Relaxed structures from a DFT study of interstitial H in amorphous In-Ga oxide (In:Ga = 3:1)

They can include metastable forms and reference structures, such as a clean host or a free molecule. Learned potentials proposed many of the starting structures, and made any amorphous part.

A periodic cell (Ga18HIn54O108, charge +1), relaxed in r2SCAN:
181
Lattice="13.2593 0 0 0 13.2593 0 0 0 13.2593" pbc="T T T"
In 4.862 10.462 0.057
O 9.738 12.397 0.147
O 1.593 7.731 0.15
In 4.301 1.315 0.344
O 2.109 2.333 0.297
Ga 5.36 4.554 0.356
In 8.487 10.592 0.381
O 0.24 0.015 0.536
In 3.49 7.077 0.54
O 0.25 4.738 0.765
O 11.458 6.816 0.838
Ga 1.971 4.052 0.922
O 7.22 4.132 0.902
O 5.379 6.293 0.907
In 11.569 11.412 0.872
Ga 1.536 11.951 1.05
O 10.137 4.486 1.199
O 8.752 6.742 1.228
O 10.244 9.74 1.155
In 6.845 7.624 1.295
O 3.13 13.115 1.293
O 4.793 3.108 1.423
O 5.936 0.534 1.527
O 11.654 2.049 1.513
O 0.157 10.637 1.459
O 8.618 1.099 1.861
In 6.885 2.341 2.089
Ga 8.443 5.037 2.086
O 4.652 10.582 2.073
In 12.068 5.166 2.301
In 10.373 8.018 2.324
O 7.765 11.12 2.387
In 12.866 0.647 2.462
O 2.596 4.649 2.55
O 3.269 7.458 2.613
In 10.157 2.492 2.841
In 5.71 12.181 2.844
O 11.19 12.505 2.772
H 7.695 10.305 2.924
Ga 2.77 0.281 3.048
O 6.335 8.561 3.034
O 1.244 12.467 2.978
O 8.416 3.542 3.223
O 0.253 6.46 3.206
In 8.952 12.777 3.196
Ga 2.051 6.248 3.329
In 4.03 3.349 3.526
O 2.464 1.968 3.579
O 10.75 6.345 3.609
In 4.192 9.071 3.55
In 0.182 10.455 3.569
O 11.629 3.731 3.741
O 7.7 5.959 3.749
O 11.75 9.054 3.66
O 6.048 2.469 3.966
O 4.218 13.042 4.059
O 8.885 8.404 4.162
O 2.014 9.593 4.198
O 5.076 4.965 4.345
O 9.903 1.079 4.425
O 7.025 12.835 4.371
O 12.642 1.108 4.474
Ga 7.059 7.664 4.507
In 6.96 4.188 4.909
In 12.436 7.015 4.913
In 10.287 9.77 4.93
Ga 11.333 12.978 4.887
O 9.586 11.737 4.953
Ga 12.578 2.912 5.063
O 2.431 6.186 5.136
O 4.692 10.412 5.078
In 9.361 6.172 5.243
O 5.211 7.744 5.237
O 12.547 11.546 5.154
O 1.069 3.306 5.335
Ga 4.262 6.175 5.427
In 5.845 1.11 5.558
Ga 2.292 1.978 5.667
O 4.108 2.388 5.706
In 3.436 11.94 5.679
O 1.995 0.204 5.936
Ga 1.67 9.113 5.948
O 8.805 4.125 5.97
O 13.186 8.602 6.008
In 9.475 2.074 6.185
O 12.924 5.392 6.202
In 7.773 11.946 6.193
O 7.568 6.85 6.272
O 10.831 7.013 6.425
O 11.436 2.912 6.525
O 7.71 0.778 6.705
In 1.585 4.837 6.73
O 1.899 10.879 6.739
O 11.325 0.06 6.799
In 5.161 9.347 6.823
O 7.219 10.015 6.771
In 0.368 12.513 6.805
O 5.089 12.78 6.768
O 6.415 3.244 6.851
O 10.325 9.852 6.949
O 3.037 8.483 7.033
O 4.036 5.383 7.088
O 2.358 2.908 7.55
In 4.473 3.396 7.624
In 11.457 4.99 7.582
In 11.816 8.541 7.787
Ga 7.124 6.947 8.074
In 10.873 11.659 8.073
In 7.942 3.754 8.243
O 8.747 11.914 8.221
O 9.527 2.032 8.307
O 5.498 7.874 8.338
O 12.91 11.289 8.346
In 11.706 1.658 8.374
In 3.451 6.925 8.449
In 8.583 9.72 8.411
O 0.35 0.724 8.507
O 9.587 4.956 8.512
O 4.387 10.55 8.493
Ga 4.665 12.402 8.504
O 1.67 5.814 8.571
O 0.453 8.714 8.641
In 2.134 9.992 8.674
In 8.077 0.651 8.933
O 12.246 3.587 8.99
O 6.779 5.374 8.992
O 11.732 6.675 9.091
O 8.492 7.708 9.13
O 3.055 12.956 9.139
In 2.159 1.621 9.252
O 10.668 9.741 9.368
O 6.007 13.229 9.539
O 4.271 2.571 9.55
O 7.2 2.491 9.846
In 0.456 7.041 9.765
O 11.207 13.104 9.755
O 2.935 8.451 10.001
O 7.013 9.909 9.978
O 4.118 5.788 10.077
In 9.937 6.112 10.141
In 13.202 12.296 10.182
In 4.978 9.004 10.316
O 1.562 10.834 10.515
Ga 5.511 1.634 10.598
Ga 5.875 5.748 10.573
O 1.626 3.004 10.718
In 12.971 3.945 10.83
In 6.735 11.725 10.918
O 8.329 13.106 10.913
In 2.847 4.571 11.013
O 6.223 7.438 11.118
O 1.273 0.3 11.208
In 2.996 12.292 11.233
O 0.918 5.638 11.269
In 8.018 8.457 11.278
In 11.231 9.276 11.328
O 4.758 10.992 11.264
In 10.153 12.222 11.324
O 13.054 8.262 11.516
O 4.154 0.72 11.65
O 9.246 10.249 11.64
O 8.699 5.314 11.736
O 9.95 7.57 11.735
O 5.781 4.388 11.8
In 7.726 3.453 11.861
O 11.366 4.984 11.914
O 11.972 11.245 11.896
O 12.54 2.245 11.97
In 1.882 9.239 11.98
O 6.401 1.782 12.337
O 9.227 2.152 12.436
Ga 0.8 1.415 12.605
O 4.031 8.699 12.558
In 13.204 6.593 12.942
In 10.97 3.018 13.049
Ga 10.016 6.004 13.034
O 2.545 11.046 13.022
O 6.835 11.857 13.01
In 7.978 0.509 13.104
O 3.269 4.967 13.073
O 7.046 9.117 13.172

A periodic cell (Ga18HIn54O108, charge +1), relaxed in HSE06:
181
Lattice="13.2593 0 0 0 13.2593 0 0 0 13.2593" pbc="T T T"
O 1.571 7.704 0.11
In 4.698 10.467 0.083
O 9.79 12.397 0.118
O 2.107 2.345 0.288
In 4.276 1.323 0.356
Ga 5.387 4.57 0.355
In 8.491 10.614 0.378
O 0.231 0.024 0.539
In 3.46 7.071 0.559
O 0.262 4.761 0.804
O 11.451 6.833 0.842
Ga 1.973 4.059 0.93
O 7.22 4.129 0.91
O 5.368 6.312 0.886
In 11.552 11.381 0.867
Ga 1.51 11.964 1.057
O 10.145 4.502 1.211
O 8.739 6.736 1.224
O 10.217 9.749 1.187
In 6.842 7.632 1.272
O 3.106 13.115 1.29
O 4.79 3.126 1.401
O 11.616 2.032 1.521
O 0.135 10.657 1.48
O 5.865 0.565 1.565
O 8.595 1.077 1.853
In 6.882 2.331 2.076
Ga 8.449 5.032 2.08
O 4.672 10.574 2.089
In 12.062 5.187 2.312
In 10.367 8.019 2.327
In 12.82 0.621 2.449
O 7.77 11.137 2.387
O 2.611 4.646 2.555
O 3.237 7.463 2.622
In 5.713 12.192 2.828
O 11.167 12.492 2.774
In 10.154 2.495 2.86
H 7.725 10.329 2.925
O 6.304 8.51 3.024
O 1.226 12.489 2.971
Ga 2.764 0.274 3.052
O 8.412 3.527 3.203
In 8.952 12.781 3.2
O 0.254 6.437 3.252
Ga 2.05 6.227 3.353
In 4.06 3.354 3.508
O 2.526 1.967 3.6
O 10.751 6.362 3.618
In 4.195 9.051 3.56
In 0.165 10.451 3.578
O 11.637 3.732 3.731
O 11.726 9.071 3.672
O 7.714 5.939 3.762
O 6.057 2.458 3.962
O 8.862 8.414 4.142
O 4.203 12.994 4.052
O 1.984 9.591 4.201
O 9.888 1.079 4.435
O 12.614 1.11 4.444
O 5.09 4.942 4.366
O 7.016 12.815 4.374
Ga 7.053 7.638 4.494
In 6.974 4.165 4.904
In 12.429 6.998 4.935
In 10.251 9.756 4.929
O 9.585 11.732 4.95
Ga 11.336 12.972 4.889
Ga 12.576 2.901 5.052
O 4.641 10.377 5.1
O 2.454 6.136 5.15
In 9.358 6.163 5.243
O 5.211 7.729 5.244
O 12.573 11.565 5.15
O 1.063 3.282 5.349
Ga 4.281 6.153 5.449
In 5.838 1.075 5.537
Ga 2.319 1.978 5.662
O 4.142 2.355 5.737
In 3.43 11.937 5.689
O 1.997 0.206 5.934
O 8.824 4.12 5.937
O 13.191 8.574 6.023
Ga 1.664 9.123 5.952
In 9.468 2.086 6.184
O 12.913 5.381 6.231
In 7.794 11.957 6.192
O 7.581 6.866 6.269
O 10.824 7.007 6.415
O 11.438 2.897 6.519
O 7.689 0.779 6.701
In 1.575 4.826 6.73
O 11.355 0.043 6.8
In 5.157 9.35 6.829
O 7.208 10.051 6.796
O 1.905 10.88 6.756
In 0.379 12.519 6.808
O 5.068 12.772 6.772
O 6.438 3.297 6.86
O 10.334 9.851 6.939
O 3.021 8.486 7.049
O 4.075 5.39 7.116
O 2.378 2.93 7.539
In 4.493 3.395 7.617
In 11.449 4.96 7.592
In 11.805 8.53 7.768
Ga 7.116 6.961 8.062
In 10.898 11.649 8.067
O 8.782 11.926 8.196
O 9.531 2.011 8.286
In 7.933 3.759 8.258
O 5.497 7.886 8.328
In 11.712 1.639 8.358
In 8.579 9.752 8.416
O 12.929 11.308 8.35
O 0.366 0.739 8.502
O 9.578 4.951 8.498
O 1.661 5.844 8.544
In 3.45 6.925 8.453
O 4.397 10.55 8.516
Ga 4.674 12.403 8.512
O 0.422 8.718 8.662
In 2.12 9.969 8.675
In 8.088 0.644 8.928
O 12.209 3.564 9.006
O 6.81 5.406 9.019
O 11.697 6.67 9.076
O 8.476 7.741 9.118
In 2.18 1.637 9.227
O 3.075 12.974 9.156
O 10.662 9.745 9.351
O 4.306 2.516 9.508
O 6.023 13.211 9.554
In 0.414 7.023 9.74
O 7.223 2.487 9.837
O 11.233 13.085 9.753
O 2.96 8.46 9.999
O 7.026 9.953 9.997
O 4.108 5.765 10.068
In 9.866 6.169 10.085
In 13.217 12.294 10.182
In 4.991 9.05 10.283
O 1.583 10.829 10.513
Ga 5.524 1.618 10.6
Ga 5.861 5.778 10.572
O 1.639 3.026 10.673
In 12.962 3.921 10.824
O 8.368 13.095 10.884
In 2.803 4.616 11.03
In 6.736 11.749 10.968
O 6.212 7.479 11.089
O 1.27 0.29 11.22
O 0.885 5.629 11.238
In 2.995 12.306 11.224
In 8.01 8.492 11.289
In 11.236 9.262 11.296
O 4.765 11 11.317
In 10.175 12.191 11.305
O 13.038 8.237 11.497
O 9.273 10.241 11.648
O 4.175 0.709 11.675
O 8.752 5.288 11.709
O 9.938 7.569 11.706
In 7.736 3.457 11.841
O 5.817 4.425 11.805
O 11.984 11.211 11.881
O 12.558 2.262 11.999
O 11.427 4.979 11.986
In 1.869 9.215 11.957
O 6.441 1.782 12.318
O 9.251 2.19 12.437
Ga 0.802 1.406 12.615
O 3.99 8.688 12.586
In 13.178 6.566 12.924
Ga 10.031 6.001 13.019
O 2.51 11.042 13.023
O 6.915 11.928 13.024
In 8.056 0.533 13.066
In 10.988 3.039 13.07
O 3.244 4.985 13.07
O 7.094 9.117 13.17

A periodic cell (Ga18HIn54O108, charge +1), relaxed in r2SCAN:
181
Lattice="13.2593 0 0 0 13.2593 0 0 0 13.2593" pbc="T T T"
In 4.881 10.477 0.044
O 9.743 12.452 0.123
O 1.614 7.754 0.153
In 4.401 1.329 0.303
O 2.162 2.366 0.266
Ga 5.397 4.576 0.363
O 0.294 0.099 0.485
In 8.486 10.643 0.451
In 3.519 7.096 0.555
O 0.311 4.769 0.815
O 11.479 6.79 0.789
In 11.627 11.489 0.797
Ga 2.018 4.056 0.946
O 7.244 4.131 0.908
O 10.39 9.731 0.869
Ga 1.597 12.035 0.937
O 5.41 6.305 0.951
O 10.146 4.48 1.211
O 8.784 6.748 1.225
O 3.204 13.131 1.213
O 0.252 10.7 1.286
O 4.823 3.126 1.435
In 6.891 7.646 1.356
O 6.017 0.539 1.525
O 11.73 2.155 1.536
O 8.683 1.162 1.855
In 6.928 2.35 2.111
Ga 8.48 5.029 2.066
O 4.729 10.52 2.08
In 10.593 8.147 2.19
In 12.038 5.159 2.276
In 12.943 0.705 2.415
O 7.862 11.214 2.358
O 2.659 4.644 2.587
O 3.221 7.435 2.636
O 11.283 12.54 2.691
In 10.181 2.499 2.85
In 5.902 12.088 2.82
O 1.326 12.484 2.905
Ga 2.888 0.273 2.974
In 9.021 12.746 3.121
O 0.216 6.434 3.208
O 6.23 8.276 3.185
O 8.436 3.55 3.251
Ga 2.007 6.22 3.333
O 11.966 9.194 3.42
In 0.356 10.538 3.384
O 2.476 1.947 3.496
In 4.072 3.372 3.532
O 10.759 6.513 3.578
In 4.129 9.083 3.563
O 7.763 5.937 3.721
O 11.579 3.808 3.786
H 8.407 9.208 3.874
O 6.045 2.53 3.977
O 9.239 8.727 4.024
O 4.308 13.005 3.995
O 2.022 9.585 4.22
O 9.933 1.075 4.407
O 12.664 1.135 4.428
O 7.077 12.868 4.406
O 5.238 5.203 4.462
Ga 6.314 6.95 4.458
In 10.897 10.03 4.945
O 9.714 11.775 4.93
Ga 11.37 13.035 4.857
In 7.09 4.107 4.976
In 12.429 6.883 4.957
Ga 12.532 2.924 5.061
In 9.224 6.734 5.078
O 4.686 10.412 5.087
O 12.573 11.523 5.052
O 2.24 6.038 5.163
O 1.026 3.294 5.324
O 4.821 7.707 5.334
In 5.843 1.094 5.54
Ga 2.249 1.954 5.539
O 4.032 2.495 5.589
Ga 3.998 6.086 5.569
In 3.409 11.943 5.617
O 1.951 0.188 5.845
O 13.025 8.621 5.943
Ga 1.542 9.131 5.957
In 7.889 11.89 6.128
In 9.462 1.958 6.219
O 8.768 3.955 6.156
O 7.343 6.752 6.171
O 12.834 5.324 6.276
O 10.73 6.951 6.431
O 11.409 2.841 6.524
O 7.706 0.704 6.73
O 1.849 10.89 6.711
O 11.416 0 6.785
O 6.318 3.111 6.844
In 5.123 9.354 6.824
O 7.189 10.026 6.789
In 0.365 12.529 6.829
O 4.938 12.891 6.754
In 1.45 4.695 6.874
O 10.354 9.843 6.901
O 2.872 8.474 7.08
O 3.887 5.303 7.196
O 2.315 2.807 7.55
In 11.269 4.906 7.538
In 4.404 3.315 7.619
In 11.711 8.469 7.819
Ga 7.014 6.909 8.028
In 10.89 11.614 8.108
In 7.879 3.69 8.217
O 8.779 11.873 8.211
O 9.551 1.932 8.339
O 5.405 7.85 8.312
In 11.704 1.633 8.396
In 8.552 9.701 8.404
O 12.933 11.266 8.362
O 0.341 0.701 8.534
In 3.335 6.928 8.498
O 4.346 10.544 8.456
Ga 4.632 12.392 8.474
O 9.537 4.816 8.647
O 1.584 5.771 8.647
O 0.383 8.656 8.589
In 2.045 9.983 8.66
In 8.057 0.6 8.92
O 12.296 3.583 8.916
O 6.69 5.33 8.943
O 8.433 7.657 9.007
O 11.636 6.638 9.078
O 3.024 12.928 9.124
In 2.14 1.591 9.297
O 10.613 9.686 9.385
O 5.986 13.199 9.506
O 4.233 2.558 9.565
O 11.203 13.086 9.745
O 7.171 2.461 9.836
In 0.343 7.031 9.787
O 2.884 8.469 10.016
O 6.991 9.874 9.957
O 4.063 5.824 10.13
In 9.817 6.165 10.107
In 13.195 12.297 10.202
In 4.943 8.987 10.304
O 1.534 10.824 10.521
Ga 5.5 1.609 10.57
Ga 5.839 5.736 10.555
O 1.586 2.996 10.757
In 12.906 3.953 10.796
In 6.732 11.699 10.896
O 8.284 13.116 10.909
In 2.798 4.579 11.047
O 6.22 7.43 11.078
O 1.301 0.304 11.188
O 4.759 10.963 11.22
In 3.018 12.272 11.194
O 0.869 5.629 11.281
In 7.972 8.495 11.329
In 10.114 12.258 11.315
In 11.166 9.301 11.414
O 13.005 8.266 11.529
O 4.161 0.702 11.622
O 9.172 10.301 11.637
O 8.667 5.316 11.737
O 9.891 7.581 11.723
In 7.722 3.44 11.827
O 5.786 4.396 11.803
O 12.521 2.233 11.931
O 11.337 4.931 11.947
O 11.957 11.283 11.851
In 1.885 9.247 11.979
O 6.377 1.789 12.329
O 9.206 2.135 12.421
Ga 0.853 1.501 12.528
O 4.051 8.698 12.556
In 10.953 2.986 13.038
Ga 9.999 5.992 13.008
In 13.244 6.594 12.956
O 2.618 11.057 12.981
O 6.779 11.848 12.979
In 7.938 0.502 13.14
O 3.281 5.001 13.093
O 7.059 9.122 13.225

A periodic cell (Ga18HIn54O108, charge +1), relaxed in HSE06:
181
Lattice="13.2593 0 0 0 13.2593 0 0 0 13.2593" pbc="T T T"
O 1.606 7.737 0.096
In 4.869 10.462 0.055
O 9.751 12.445 0.109
O 2.155 2.386 0.25
In 4.402 1.325 0.306
Ga 5.422 4.579 0.364
O 0.293 0.103 0.488
In 8.474 10.658 0.469
In 3.5 7.094 0.573
O 11.473 6.804 0.789
In 11.603 11.446 0.799
O 7.243 4.123 0.925
O 0.327 4.803 0.85
O 5.399 6.309 0.935
O 10.34 9.746 0.944
Ga 1.583 12.039 0.932
Ga 2.021 4.062 0.953
O 10.154 4.484 1.231
O 8.765 6.729 1.204
O 3.18 13.151 1.206
In 6.887 7.631 1.348
O 0.235 10.715 1.297
O 4.82 3.129 1.417
O 5.991 0.556 1.537
O 11.693 2.131 1.545
O 8.668 1.157 1.859
In 6.925 2.346 2.11
Ga 8.487 5.025 2.063
O 4.75 10.524 2.084
In 10.617 8.15 2.201
In 12.036 5.175 2.282
In 12.894 0.67 2.398
O 7.848 11.254 2.362
O 2.679 4.637 2.593
O 3.193 7.443 2.641
O 11.258 12.521 2.68
In 5.897 12.113 2.82
In 10.173 2.506 2.864
O 1.308 12.49 2.895
Ga 2.87 0.268 2.968
In 9.019 12.757 3.129
O 8.43 3.544 3.248
O 6.216 8.247 3.17
O 0.22 6.406 3.253
Ga 2.012 6.199 3.352
O 11.967 9.216 3.426
In 0.358 10.545 3.385
O 2.498 1.945 3.504
In 4.082 3.359 3.527
O 10.769 6.533 3.582
In 4.131 9.082 3.559
O 7.783 5.934 3.731
O 11.586 3.806 3.775
H 8.416 9.222 3.865
O 6.043 2.527 3.976
O 9.243 8.746 4.026
O 4.279 12.974 3.982
O 2.015 9.595 4.215
O 9.93 1.079 4.418
O 12.645 1.132 4.399
O 7.057 12.874 4.426
O 5.261 5.201 4.477
Ga 6.315 6.94 4.454
In 10.898 10.055 4.932
O 9.71 11.788 4.931
Ga 11.373 13.038 4.866
In 7.097 4.098 4.964
In 12.426 6.861 4.981
O 12.575 11.527 5.045
Ga 12.522 2.909 5.051
In 9.223 6.778 5.066
O 4.648 10.398 5.099
O 2.271 5.987 5.174
O 1.008 3.273 5.345
O 4.821 7.704 5.329
Ga 2.252 1.953 5.521
In 5.851 1.109 5.563
O 4.03 2.498 5.589
Ga 4.022 6.076 5.588
In 3.409 11.954 5.622
O 1.945 0.191 5.848
O 13.051 8.588 5.949
Ga 1.55 9.141 5.95
In 7.898 11.904 6.129
In 9.462 1.95 6.232
O 8.74 3.912 6.164
O 7.35 6.776 6.158
O 12.824 5.319 6.31
O 10.725 6.951 6.414
O 11.409 2.83 6.522
O 7.705 0.703 6.745
O 1.857 10.892 6.722
O 6.301 3.113 6.841
In 5.123 9.363 6.816
O 7.186 10.058 6.797
In 0.376 12.531 6.841
O 4.914 12.916 6.756
O 11.451 13.242 6.79
In 1.444 4.691 6.871
O 10.388 9.852 6.885
O 2.858 8.479 7.095
O 3.927 5.32 7.223
O 2.319 2.832 7.556
In 4.395 3.319 7.615
In 11.265 4.878 7.557
In 11.706 8.456 7.79
Ga 7.004 6.921 8.007
In 10.914 11.604 8.111
In 7.854 3.695 8.207
O 8.812 11.877 8.19
O 9.58 1.895 8.334
O 5.405 7.866 8.292
In 11.716 1.616 8.391
In 8.549 9.726 8.399
O 12.955 11.281 8.377
O 0.352 0.71 8.537
In 3.329 6.933 8.506
O 4.375 10.551 8.458
Ga 4.637 12.401 8.475
O 9.518 4.813 8.625
O 1.571 5.808 8.616
O 0.349 8.657 8.615
In 2.016 9.963 8.662
In 8.08 0.592 8.923
O 12.255 3.564 8.946
O 6.705 5.356 8.95
O 8.421 7.682 8.965
O 11.595 6.638 9.063
O 3.042 12.939 9.147
In 2.152 1.599 9.288
O 10.6 9.688 9.36
O 4.259 2.506 9.528
O 6.003 13.189 9.507
O 7.195 2.458 9.82
In 0.294 7.009 9.769
O 11.224 13.053 9.76
In 9.74 6.208 10.047
O 2.922 8.489 10.01
O 7.021 9.909 9.973
O 4.051 5.803 10.124
In 4.971 9.035 10.239
In 13.207 12.289 10.217
O 1.552 10.814 10.522
Ga 5.512 1.592 10.562
Ga 5.825 5.761 10.551
O 1.597 3.015 10.722
In 12.896 3.926 10.807
In 6.725 11.722 10.916
O 8.31 13.096 10.894
O 6.219 7.468 11.037
In 2.757 4.618 11.068
O 1.303 0.296 11.197
O 4.77 10.955 11.243
In 3.024 12.275 11.2
O 0.835 5.618 11.257
In 10.123 12.223 11.314
In 7.961 8.528 11.358
In 11.169 9.277 11.357
O 12.97 8.226 11.507
O 4.19 0.683 11.639
O 8.713 5.282 11.704
O 9.867 7.574 11.69
O 9.201 10.278 11.666
In 7.733 3.434 11.799
O 5.824 4.43 11.807
O 11.952 11.244 11.853
O 12.533 2.235 11.959
O 11.385 4.908 12.02
In 1.931 9.239 11.968
O 6.403 1.786 12.308
O 9.212 2.153 12.434
Ga 0.855 1.49 12.541
O 4.041 8.695 12.599
In 13.227 6.582 12.94
Ga 10.01 5.981 12.99
O 2.612 11.063 12.98
O 6.804 11.869 12.982
In 7.973 0.515 13.125
In 10.958 2.987 13.056
O 3.26 5.019 13.091
O 7.065 9.127 13.246

A periodic cell (Ga18HIn54O108, charge +1), relaxed in r2SCAN:
181
Lattice="13.2593 0 0 0 13.2593 0 0 0 13.2593" pbc="T T T"
O 1.565 7.746 0.071
In 4.88 10.518 0.063
O 9.784 12.502 0.135
In 4.466 1.24 0.346
O 1.902 2.298 0.41
Ga 5.28 4.454 0.416
In 3.407 7.025 0.543
In 8.489 10.697 0.479
O 0.161 13.223 0.521
O 0.206 4.818 0.743
O 11.431 6.906 0.748
Ga 1.884 4.033 0.941
O 5.274 6.198 0.888
In 6.697 7.605 0.914
In 11.635 11.548 0.854
O 7.177 4.101 0.978
O 10.348 9.816 1.015
O 10.139 4.556 1.102
O 8.639 6.779 1.145
Ga 1.531 11.939 1.053
O 3.143 13.134 1.213
O 4.744 3.039 1.49
O 0.16 10.635 1.505
O 6.057 0.57 1.593
O 11.822 2.272 1.598
O 8.702 1.217 1.9
Ga 8.417 5.088 2.012
O 4.585 10.701 2.059
In 6.957 2.376 2.222
In 12.047 5.228 2.244
In 10.341 8.142 2.226
O 7.824 11.331 2.338
In 12.999 0.743 2.467
O 2.528 4.647 2.573
O 3.146 7.474 2.595
O 6.033 8.366 2.722
O 11.278 12.603 2.786
In 10.231 2.468 2.874
In 5.898 12.121 2.852
O 1.297 12.509 2.95
Ga 2.872 0.262 2.992
In 8.99 12.775 3.195
O 8.642 3.724 3.274
O 0.192 6.457 3.291
Ga 1.989 6.245 3.37
O 10.699 6.428 3.355
In 4.071 9.15 3.397
O 2.485 1.926 3.583
In 4.006 3.373 3.55
In 0.12 10.451 3.606
O 11.651 9.091 3.737
O 7.717 5.947 3.815
O 8.738 8.589 3.845
O 11.465 3.942 3.917
Ga 7.105 7.713 4.034
O 4.296 12.987 4.006
O 6.127 2.59 4.064
O 1.977 9.614 4.222
O 9.92 1.068 4.415
O 12.636 1.241 4.45
O 5.011 5.016 4.363
O 7.055 12.917 4.448
In 9.648 5.31 4.784
Ga 11.381 13.027 4.845
In 10.059 9.716 4.939
In 12.304 7.062 4.951
O 4.692 10.286 5.045
O 9.616 11.749 5.008
Ga 12.567 3.014 5.105
In 6.829 4.315 5.156
O 2.451 6.285 5.16
O 12.627 11.659 5.172
O 1.086 3.352 5.316
O 5.6 7.632 5.338
Ga 4.273 6.274 5.45
In 5.873 1.153 5.593
Ga 2.278 1.966 5.625
In 3.496 11.895 5.619
O 4.094 2.411 5.693
O 2.061 0.182 5.939
O 8.722 3.838 6.018
O 13.178 8.634 6.034
Ga 1.71 9.053 5.978
O 10.576 6.562 6.123
H 6.648 6.781 6.174
In 7.755 11.944 6.199
In 9.523 1.88 6.272
O 12.989 5.501 6.271
O 11.42 2.964 6.55
O 7.31 6.203 6.631
In 1.609 4.867 6.747
O 7.312 9.956 6.742
O 5.118 12.767 6.735
O 11.201 0.179 6.762
O 7.705 0.756 6.797
In 5.273 9.294 6.816
O 1.965 10.841 6.753
In 0.461 12.462 6.814
O 6.346 3.196 6.979
O 3.176 8.408 6.961
O 10.347 9.786 6.956
O 4.06 5.413 7.102
In 11.4 5.081 7.537
O 2.319 2.883 7.555
In 4.406 3.397 7.656
In 12.073 8.969 7.923
In 10.782 11.781 8.003
O 12.787 11.205 8.247
O 8.698 11.884 8.239
In 7.956 3.723 8.282
In 11.731 1.718 8.396
O 9.543 2.016 8.398
Ga 7.11 6.811 8.369
In 8.639 9.684 8.418
O 4.475 10.566 8.42
O 0.337 0.648 8.478
In 3.503 6.93 8.515
O 5.544 7.855 8.458
Ga 4.683 12.421 8.476
O 9.588 4.926 8.587
O 1.758 5.77 8.635
O 0.738 8.684 8.594
In 2.362 10.026 8.685
O 12.293 3.655 8.949
In 8.056 0.653 8.98
O 11.706 6.848 8.957
O 3.061 12.941 9.125
O 8.515 7.699 9.197
In 2.134 1.598 9.27
O 6.809 5.258 9.28
O 10.678 9.848 9.429
O 4.215 2.609 9.601
O 5.984 13.238 9.552
In 0.417 6.998 9.686
O 11.219 13.114 9.721
O 7.175 2.469 9.889
O 3.047 8.498 10.049
O 7.023 9.896 9.986
In 13.174 12.241 10.145
O 4.121 5.872 10.232
In 10.001 6.125 10.157
In 5.058 8.944 10.462
O 1.564 10.851 10.452
Ga 5.486 1.648 10.608
O 1.586 2.976 10.742
In 12.945 3.94 10.828
Ga 5.859 5.721 10.777
In 6.736 11.725 10.921
O 8.32 13.116 10.927
In 2.813 4.555 10.991
O 1.225 0.293 11.181
O 0.893 5.643 11.232
In 2.976 12.311 11.241
O 6.319 7.398 11.32
In 8.087 8.535 11.293
O 4.74 10.986 11.252
In 10.157 12.268 11.319
O 13.049 8.3 11.412
In 11.215 9.333 11.422
O 4.112 0.748 11.647
O 9.959 7.604 11.724
O 9.245 10.325 11.689
O 11.368 5.065 11.82
O 8.691 5.315 11.752
O 12.458 2.226 11.939
In 7.721 3.447 11.853
O 5.734 4.289 11.888
In 1.892 9.243 11.923
O 12.003 11.297 11.872
O 6.38 1.757 12.359
O 9.217 2.162 12.455
Ga 0.73 1.397 12.586
O 4.095 8.685 12.647
In 13.154 6.632 12.853
Ga 9.99 6.039 13.014
O 2.506 11.04 12.991
O 6.781 11.93 12.991
In 10.953 3.037 13.071
O 3.185 4.899 13.081
O 7.044 9.274 13.103
In 7.973 0.531 13.176
